Relaxed structures: amorphous Sb54Ge12Te34

A learned potential made each cell by melting and quenching, and DFT then relaxed it at 0 K.

A cell of the glass, with its volume free (12 Ge, 54 Sb and 34 Te atoms), relaxed in r2SCAN+rVV10:
100
Lattice="14.8471 0 0 0 14.8471 0 0 0 14.8471" pbc="T T T"
Te 3.461 0.544 0.173
Sb 0.96 1.91 0.151
Sb 0.751 7.622 0.24
Ge 8.588 3.363 0.262
Sb 11.831 6.327 0.305
Te 5.27 8.391 0.282
Te 10.794 10.287 0.828
Ge 2.811 9.292 0.926
Te 10.145 0.043 1.118
Sb 6.352 2.322 1.296
Sb 7.251 12.929 1.256
Ge 2.429 13.231 1.324
Sb 4.183 5.995 1.414
Sb 12.34 2.23 1.501
Sb 12.759 12.656 1.699
Sb 10.434 4.358 1.894
Sb 0.285 11.056 2.221
Te 4.686 12.019 2.234
Te 8.494 7.297 2.383
Te 13.839 8.46 2.452
Sb 1.859 2.83 2.736
Sb 7.707 0.439 2.994
Te 14.203 4.05 3.13
Ge 6.307 8.882 3.071
Sb 6.214 4.914 3.206
Te 3.049 9.08 3.576
Te 7.995 11.086 3.621
Te 13.656 14.773 3.625
Sb 1.195 6.836 3.826
Sb 1.714 0.063 3.856
Te 4.973 0.069 4.379
Sb 8.898 3.54 4.543
Sb 4.547 2.996 4.921
Te 11.233 12.121 4.901
Sb 0.507 11.505 5.036
Ge 6.217 12.539 5.095
Sb 11.372 9.272 5.254
Sb 9.265 6.339 5.365
Sb 6.449 6.918 5.383
Sb 11.106 1.883 5.543
Te 3.157 5.397 5.835
Sb 12.77 5.888 6.007
Ge 13.494 13.273 5.984
Ge 13.93 9.521 6.058
Te 7.813 14.242 6.518
Sb 13.512 3.154 6.644
Sb 0.387 7.273 6.569
Te 6.882 3.072 6.67
Te 5.1 10.68 6.652
Te 1.149 0.501 6.76
Sb 2.861 12.502 6.885
Sb 9.392 12.176 7.403
Sb 3.541 1.796 7.538
Ge 6.099 5.732 7.902
Te 7.997 8.732 7.852
Te 9.569 5.157 8.142
Sb 10.084 1.656 8.242
Sb 2.015 4.146 8.2
Sb 10.81 9.21 8.17
Te 4.261 7.836 8.36
Te 13.793 10.798 8.39
Sb 11.957 6.576 8.685
Te 11.078 13.917 8.814
Sb 1.807 10.562 8.88
Sb 4.328 13.766 9.222
Sb 12.535 2.761 9.422
Sb 6.697 0.511 9.598
Ge 7.862 6.663 9.637
Sb 14.037 0.206 9.75
Sb 4.469 4.365 9.716
Sb 7.823 11.103 10.024
Sb 4.908 11.065 10.243
Sb 0.898 12.522 10.747
Sb 4.836 7.029 10.988
Sb 0.117 7.786 10.993
Te 1.22 1.633 11.122
Te 7.776 3.547 11.321
Te 10.225 7.927 11.387
Te 11.819 11.347 11.465
Te 7.919 13.614 11.474
Sb 14.464 4.948 11.658
Sb 2.994 14.283 11.725
Sb 5.421 1.945 11.821
Sb 12.189 14.145 11.961
Te 2.567 8.118 12.344
Sb 8.18 9.46 12.496
Sb 11.657 5.063 12.586
Ge 0.611 11.226 13.067
Te 4.929 11.815 13.071
Sb 13.792 9.145 13.322
Sb 9.372 1.351 13.515
Te 12.694 2.556 13.506
Sb 7.703 5.338 13.542
Sb 9.802 11.706 13.459
Te 4.915 4.671 13.836
Te 1.417 4.482 13.889
Sb 6.714 0.355 13.957
Te 14.19 13.456 14.077
Ge 2.674 11.417 14.436
Ge 9.643 7.95 14.827

A cell of the glass, with its volume free (12 Ge, 54 Sb and 34 Te atoms), relaxed in r2SCAN+rVV10:
100
Lattice="14.8197 0 0 0 14.8197 0 0 0 14.8197" pbc="T T T"
Te 5.808 5.103 0.051
Ge 9.163 12.727 0.433
Sb 3.971 8.052 0.967
Sb 9.088 3.61 1.108
Sb 8.203 8.105 1.104
Sb 4.997 13.79 1.107
Ge 5.273 2.897 1.299
Sb 13.497 0.037 1.524
Ge 10.88 1.496 1.506
Sb 0.84 12.762 1.479
Te 14.027 4.429 1.586
Ge 8.068 10.748 1.628
Sb 12.571 9.27 1.758
Sb 2.68 2.435 1.924
Te 1.384 7.454 2.051
Sb 3.613 10.697 2.162
Te 10.37 5.689 2.559
Sb 6.133 7.077 2.898
Ge 6.118 11.131 3.134
Te 9.252 0.129 3.158
Te 14.181 11 3.289
Te 10.041 10.531 3.485
Sb 11.375 13.094 3.505
Sb 4.096 0.387 3.561
Te 6.647 2.727 3.555
Sb 12.185 3.368 3.633
Te 3.011 4.593 3.758
Te 1.782 13.678 4.241
Te 14.411 1.598 4.391
Te 13.35 7.426 4.451
Sb 8.173 5.335 4.645
Te 3.26 9.479 4.714
Sb 6.504 13.281 4.754
Sb 6.067 9.12 4.917
Ge 13.51 4.974 5.334
Ge 4.702 3.126 5.455
Te 9.741 2.906 5.76
Sb 1.017 3.63 5.887
Sb 8.532 11.407 5.937
Te 9.562 7.412 6.284
Sb 10.765 13.236 6.356
Te 5.909 5.307 6.633
Sb 0.248 8.604 6.561
Ge 2.106 12.145 6.551
Sb 12.982 11.483 6.937
Te 2.244 6.602 6.971
Te 4.842 12.446 6.978
Te 6.961 1.183 7.116
Sb 12.539 0.956 7.5
Ge 12.622 5.142 7.637
Sb 7.388 8.057 7.989
Sb 10.061 4.269 8.2
Te 1.397 14.361 8.16
Sb 4.48 0.368 8.267
Ge 13.424 7.478 8.34
Sb 11.45 9.338 8.352
Ge 6.989 3.528 8.55
Te 14.183 3.152 8.558
Sb 4.044 9.295 8.773
Te 8.333 10.718 8.781
Sb 13.632 13.507 9.02
Sb 8.976 14.37 9.075
Te 4.362 3.262 9.313
Te 1.402 10.229 9.282
Sb 10.777 1.796 9.637
Sb 1.895 5.866 9.743
Sb 7.876 6.73 10.523
Te 10.714 6.66 10.482
Sb 14.811 7.883 10.606
Sb 5.588 11.013 10.601
Sb 4.221 7.277 10.824
Te 12.2 10.464 10.916
Sb 5.099 14.121 10.921
Sb 1.755 2.481 11.104
Sb 10.762 13.048 11.169
Ge 7.669 0.011 11.436
Sb 8.017 2.84 11.612
Sb 8.008 9.478 11.648
Te 14.446 0.613 11.816
Sb 13.672 5.262 11.983
Sb 5.461 4.115 12.171
Sb 2.183 12.93 12.21
Sb 4.102 1.536 12.554
Sb 8.321 12.417 12.64
Sb 12.208 2.688 12.706
Sb 10.925 8.55 12.667
Te 2.676 8.735 12.758
Te 1.503 4.625 12.954
Sb 4.235 11.083 13.166
Sb 9.807 4.484 13.335
Te 0.223 11.405 13.66
Sb 12.795 13.596 13.73
Te 10.439 0.509 13.791
Te 6.371 8.47 13.801
Sb 12.563 6.173 14.49
Sb 2.648 14.675 14.513
Sb 14.455 2.201 14.624
Te 11.328 11.16 14.615
Sb 14.614 8.249 14.721
Te 6.625 1.02 14.783

A cell of the glass, with its volume free (12 Ge, 54 Sb and 34 Te atoms), relaxed in r2SCAN+rVV10:
100
Lattice="14.7797 0 0 0 14.7797 0 0 0 14.7797" pbc="T T T"
Ge 9.258 1.396 0.113
Sb 7.289 12.745 0.142
Te 7.018 2.718 0.435
Sb 0.251 14.451 0.36
Te 11.598 11.85 0.511
Sb 2.996 10.709 0.621
Te 5.778 8.201 0.918
Te 3.524 0.511 1.008
Sb 12.722 8.385 1.141
Sb 9.414 5.383 1.41
Sb 3.003 7.57 1.404
Te 3.565 4.592 1.614
Te 14.395 2.295 1.733
Sb 4.388 12.808 2.122
Sb 8.878 11.488 2.175
Te 10.354 1.112 2.431
Te 14.579 6.261 2.78
Sb 10.437 7.786 2.813
Te 0.266 10.896 2.785
Sb 13.704 13.438 2.762
Sb 2.165 2.184 2.938
Sb 6.934 6.042 2.887
Sb 6.238 10.297 3.187
Sb 12.355 4.554 3.429
Sb 8.739 13.916 3.826
Te 5.533 1.635 4.297
Sb 3.218 7.943 4.289
Sb 4.289 5.215 4.435
Ge 2.943 13.082 4.354
Sb 7.743 8.258 4.595
Te 11.629 10.571 4.582
Sb 0.829 14.719 4.603
Te 8.494 4.216 4.798
Sb 11.782 6.749 5.179
Sb 13.723 2.836 5.298
Sb 0.572 7.351 5.323
Sb 11.272 13.499 5.269
Ge 4.901 14.163 5.428
Sb 14.545 10.266 5.506
Te 6.666 12.155 5.528
Te 11.217 1.683 5.945
Te 2.958 10.957 5.926
Te 2.172 4.35 6.201
Sb 6.386 3.245 6.641
Sb 9.435 10.204 6.636
Sb 9.442 6.134 6.701
Te 5.725 7.712 6.693
Ge 2.462 1.749 6.855
Sb 14.776 13.133 6.89
Te 7.986 0.937 7.185
Te 13.575 4.622 7.531
Te 9.755 12.864 7.699
Sb 5.279 14.024 8.023
Sb 11.716 9.194 8.148
Sb 2.547 12.589 8.246
Sb 10.811 4.089 8.281
Te 2.114 8.246 8.349
Sb 7.167 9.18 8.742
Te 4.419 1.87 8.778
Sb 4.04 6.094 8.792
Sb 13.143 14.471 8.812
Te 0.576 1.913 8.938
Ge 12.113 11.798 9.056
Te 7.699 4.26 9.521
Te 4.987 10.842 9.512
Sb 14.377 7.287 9.651
Ge 8.249 1.546 9.777
Te 14.731 10.903 10.113
Sb 10.116 8 10.28
Sb 2.259 0.164 10.475
Te 10.735 1.478 10.628
Sb 1.565 5.414 10.634
Sb 11.691 5.602 10.585
Sb 8.277 11.5 10.764
Sb 5.795 7.228 10.877
Ge 3.642 8.948 11.02
Sb 14.55 13.579 11.212
Ge 7.694 14.168 11.232
Ge 10.929 11.707 11.258
Sb 4.217 3.776 11.547
Sb 14.618 3.49 11.976
Ge 11.495 9.453 12.045
Sb 9.652 4.076 12.085
Sb 14.151 8.95 12.128
Te 5.282 14.458 12.337
Sb 6.524 2.24 12.466
Te 2.118 2.012 12.82
Te 4.448 10.916 12.875
Sb 2.143 7.056 12.974
Sb 12.934 0.466 13.171
Ge 11.155 13.265 13.162
Sb 7.342 10.361 13.322
Sb 4.763 5.867 13.418
Ge 8.937 14.231 13.413
Te 8.753 6.53 13.703
Te 0.841 11.746 13.94
Te 12.722 6.301 13.994
Te 11.289 2.971 14.243
Sb 0.456 5.015 14.399
Sb 10.304 9.335 14.407

A cell of the glass, with its volume free (12 Ge, 54 Sb and 34 Te atoms), relaxed in r2SCAN+rVV10:
100
Lattice="14.8962 0 0 0 14.8962 0 0 0 14.8962" pbc="T T T"
Te 9.224 9.849 0.189
Sb 11.689 4.897 0.342
Te 9.742 12.571 0.292
Sb 13.396 2.64 0.813
Sb 3.13 7.387 0.785
Sb 6.455 9.509 0.815
Ge 4.313 12.963 0.917
Sb 11.326 0.66 1.066
Te 13.805 9.158 1.072
Ge 7.107 0.342 1.154
Sb 0.769 14.495 1.466
Sb 13.106 13.269 1.559
Sb 8.161 2.789 1.721
Te 2.292 3.448 1.743
Ge 4.365 5.135 1.724
Sb 4.54 0.606 1.787
Sb 0.408 6.799 1.867
Sb 11.375 8.162 2.408
Sb 1.98 12.016 2.426
Te 7.349 7.474 2.689
Te 10.281 5.077 2.772
Sb 5.916 11.539 2.816
Sb 7.971 13.651 3.148
Te 3.509 9.165 3.229
Te 14.115 3.153 3.443
Sb 14.528 10.733 3.664
Te 10.512 10.515 3.752
Sb 10.553 0.88 3.857
Sb 5.165 5.124 4.301
Sb 5.776 0.294 4.425
Sb 7.059 2.889 4.435
Sb 0.945 8.227 4.363
Sb 12.506 13.661 4.382
Sb 1.938 0.766 4.625
Sb 11.68 3.461 4.797
Te 12.75 7.254 4.84
Ge 2.709 13.101 4.775
Sb 7.425 9.28 4.856
Te 2.501 4.528 5.258
Sb 4.837 8.129 5.704
Sb 12.185 9.84 6.034
Sb 9.017 7.124 6.084
Sb 4.999 12.393 6.077
Sb 14.572 14.719 6.122
Te 0.789 12.039 6.261
Sb 9.731 12.852 6.384
Sb 3.559 1.594 6.889
Te 14.157 3.34 6.931
Sb 8.18 0.225 7.296
Sb 2.455 6.517 7.324
Te 3.678 10.178 7.345
Sb 6.645 6.49 7.607
Te 9.718 3.891 7.67
Sb 8.194 10.894 7.78
Sb 14.474 6.37 7.931
Sb 10.788 1.283 7.98
Sb 10.233 8.874 8.043
Sb 6.046 3.67 8.12
Te 12.106 12.759 8.08
Te 4.141 14.045 8.233
Te 14.519 9.261 8.429
Sb 14.366 1.791 9.204
Sb 3.642 4.804 9.321
Te 11.443 5.278 9.43
Sb 2.393 2.124 9.552
Te 7.578 7.361 10.085
Ge 1.759 8.712 10.077
Ge 8.739 12.187 10.059
Sb 7.472 14.533 10.081
Sb 5.817 9.897 10.197
Te 0.358 12.916 10.256
Ge 11.143 12.527 10.505
Sb 0.485 5.408 10.579
Sb 9.726 1.38 10.7
Ge 12.522 8.311 10.656
Te 6.819 3.287 10.809
Ge 2.13 11.054 11.138
Sb 13.222 3.609 11.225
Sb 4.494 12.475 11.224
Sb 5.331 5.955 11.694
Sb 9.43 5.323 11.829
Sb 2.453 14.697 11.849
Te 8.106 10.439 11.863
Te 11.722 14.654 11.916
Te 14.868 7.77 12.065
Te 12.167 10.687 12.104
Te 4.246 8.667 12.224
Ge 14.069 12.643 12.666
Te 0.433 1.8 12.918
Te 11.1 7.293 12.918
Te 4.472 1.419 13.28
Te 2.712 5.474 13.283
Te 10.141 3.112 13.654
Te 1.248 10.992 13.665
Sb 7.807 14.066 13.713
Sb 5.818 11.98 13.775
Te 7.412 6.34 13.958
Ge 2.51 2.975 14.058
Ge 2.225 13.444 14.301
Sb 6.156 3.981 14.893

A cell of the glass, with its volume free (12 Ge, 54 Sb and 34 Te atoms), relaxed in r2SCAN+rVV10:
100
Lattice="14.8923 0 0 0 14.8923 0 0 0 14.8923" pbc="T T T"
Te 4.573 7.46 0.692
Te 1.721 4.58 0.817
Sb 8.432 10.605 0.808
Sb 11.742 13.946 1.114
Sb 13.156 7.817 1.247
Sb 0.318 11.391 1.199
Ge 10.982 11.334 1.298
Te 10.212 4.645 1.416
Te 4.614 1.46 1.528
Ge 7.015 7.344 1.585
Ge 10.632 7.21 1.873
Sb 1.637 2.069 2.214
Sb 4.366 10.678 2.22
Sb 2.499 12.887 2.247
Te 13.513 2.272 2.291
Sb 7.461 4.792 2.324
Ge 3.622 5.665 2.55
Te 8.85 1.419 2.717
Sb 14.368 5.504 2.805
Te 6.257 12.781 2.816
Sb 12.385 9.928 3.183
Sb 7.624 9.239 3.395
Ge 13.786 12.195 3.377
Te 1.631 7.446 3.575
Sb 9.683 13.735 3.752
Sb 4.749 0.002 4.04
Ge 9.641 7.583 4.133
Sb 10.669 3.602 4.222
Ge 12.233 13.79 4.691
Sb 6.921 1.774 4.774
Sb 13.539 1.234 4.915
Sb 3.772 9.748 4.903
Te 2.862 2.939 4.965
Sb 8.375 5.348 5.012
Sb 1.353 0.174 5.137
Sb 5.423 7.325 5.12
Te 12.456 5.756 5.196
Te 0.738 11.994 5.225
Ge 11.111 9.138 5.42
Sb 0.151 4.218 5.654
Sb 6.116 11.146 5.852
Sb 9.793 11.316 6.144
Sb 8.357 14.6 6.208
Sb 1.36 6.777 6.403
Te 10.396 1.681 6.709
Sb 13.515 8.786 6.651
Ge 11.858 12.899 7.017
Te 4.431 13.215 6.985
Sb 3.954 5.684 7.076
Sb 6.719 8.668 7.371
Sb 14.109 11.421 7.633
Sb 1.359 14.832 8.067
Te 13.467 0.619 8.152
Te 2.532 9.738 8.355
Sb 8.636 3.03 8.495
Sb 14.138 3.682 8.473
Ge 4.43 7.937 8.534
Sb 1.991 2.675 8.752
Te 9.882 5.546 8.756
Te 9.746 10.248 8.765
Te 5.237 1.069 8.898
Sb 12.713 7.939 9.33
Te 6.333 11.387 9.636
Te 0.305 6.393 9.731
Te 8.692 14.181 9.816
Sb 5.613 3.725 9.861
Sb 3.693 12.442 9.937
Sb 10.949 12.452 10.161
Sb 7.68 6.164 10.537
Te 9.93 1.675 10.672
Te 13.792 10.171 10.703
Sb 13.236 0.04 10.985
Te 0.668 13.431 11.067
Sb 1.702 9.067 11.169
Te 4.622 7.642 11.253
Sb 14.182 2.758 11.521
Te 8.706 8.675 11.488
Sb 4.846 14.736 11.481
Sb 2.052 1.877 11.567
Sb 3.4 4.439 11.637
Ge 6.306 9.68 11.632
Sb 11.023 4.393 11.991
Sb 6.907 2.49 12.275
Ge 6.992 13.16 12.369
Sb 14.744 5.806 12.672
Te 3.051 11.255 12.681
Sb 9.614 11.687 12.744
Te 12.128 6.876 12.844
Sb 8.385 4.882 13.081
Sb 10.23 14.411 13.607
Sb 5.791 11.099 13.844
Te 12.485 2.824 13.864
Te 4.912 3.742 13.922
Te 1.144 7.936 13.907
Te 12.14 10.509 13.953
Sb 13.881 13.046 14.132
Te 7.59 14.808 14.482
Te 0.955 0.49 14.604
Sb 9.026 7.947 14.768
Sb 3.534 14.207 14.776

A cell of the glass, with its volume free (12 Ge, 54 Sb and 34 Te atoms), relaxed in r2SCAN+rVV10:
100
Lattice="14.8649 0 0 0 14.8649 0 0 0 14.8649" pbc="T T T"
Ge 12.179 10.046 0.009
Sb 13.812 3.522 0.133
Sb 9.705 2.244 0.212
Te 8.887 9.662 0.206
Te 14.831 9.937 0.218
Te 14.123 0.751 0.277
Sb 5.295 11.167 0.602
Ge 6.393 8.581 0.736
Sb 8.581 13.561 0.656
Sb 4.279 6.232 0.911
Te 6.612 0.61 1.316
Te 11.9 12.356 1.382
Sb 14.588 7.249 1.554
Sb 10.951 8.181 1.626
Sb 3.245 13.725 2.009
Sb 1.726 1.369 2.226
Sb 10.878 4.091 2.276
Te 8.499 5.704 2.255
Te 3.033 9.611 2.491
Te 0.023 4.336 2.636
Te 7.774 12.056 2.947
Sb 1.058 12.172 3.196
Te 10.475 0.291 3.295
Sb 2.957 5.516 3.384
Sb 10.64 11.069 3.544
Sb 6.394 8.803 3.592
Te 14.102 14.361 3.669
Ge 7.45 0.228 3.828
Sb 3.716 2.807 3.919
Sb 1.27 8.015 4.004
Te 13.551 9.897 4.016
Te 7.337 3.073 4.277
Sb 10.206 2.687 4.785
Sb 12.027 6.039 4.921
Te 5.29 6.568 4.894
Sb 4.449 10.964 5.071
Sb 8.908 8.729 5.189
Te 4.841 0.017 5.435
Te 13.492 2.286 5.503
Sb 10.437 13.288 5.482
Sb 2.073 12.545 5.872
Sb 13.258 13.077 6.048
Te 9.475 6.109 6.117
Ge 2.329 2.961 6.266
Sb 13.376 8.259 6.303
Sb 3.22 8.634 6.346
Ge 6.286 2.035 6.436
Te 1.129 5.408 6.522
Sb 6.284 12.73 6.816
Sb 13.315 4.583 7.148
Te 7.152 9.62 7.241
Sb 0.946 10.309 7.371
Ge 13.553 0.5 7.453
Sb 4.624 3.765 7.601
Te 11.359 9.671 7.628
Sb 8.228 0.699 7.684
Sb 1.346 0.602 7.938
Sb 10.052 2.769 8.551
Te 6.984 5.975 8.795
Sb 11.044 13.043 8.998
Ge 11.747 0.751 9.204
Sb 4.397 8.239 9.244
Sb 14.563 7.558 9.405
Sb 13.811 12.083 9.368
Te 0.647 2.902 9.51
Sb 8.356 8.511 9.51
Te 5.476 12.972 9.511
Sb 2.675 10.584 9.674
Ge 6.534 0.508 9.768
Te 4.289 1.993 9.765
Ge 12.198 8.673 9.978
Te 10.852 6.335 10.175
Sb 1.124 13.743 10.311
Te 3.311 6.172 10.868
Sb 13.406 5.321 10.994
Sb 8.902 3.33 11.157
Sb 5.892 4.954 11.176
Sb 6.276 9.512 11.204
Sb 1.064 9.031 11.506
Ge 12.411 1.034 11.559
Sb 10.037 12.18 11.569
Sb 0.206 1.242 11.821
Te 7.844 0.831 12.015
Sb 14.207 11.263 12.135
Ge 11.777 10.107 12.17
Sb 9.561 8.069 12.636
Sb 11.336 3.179 12.747
Sb 6.776 7.196 12.88
Te 11.661 13.932 13.123
Te 3.69 0.383 13.191
Sb 1.234 3.888 13.243
Te 13.494 7.138 13.175
Te 3.387 10.997 13.376
Te 7.014 12.293 13.493
Sb 10.978 6.226 14.319
Sb 1.943 13.287 14.31
Te 1.775 6.562 14.437
Sb 8.235 4.639 14.543
Ge 2.829 2.3 14.762
Te 5.073 3.711 14.76
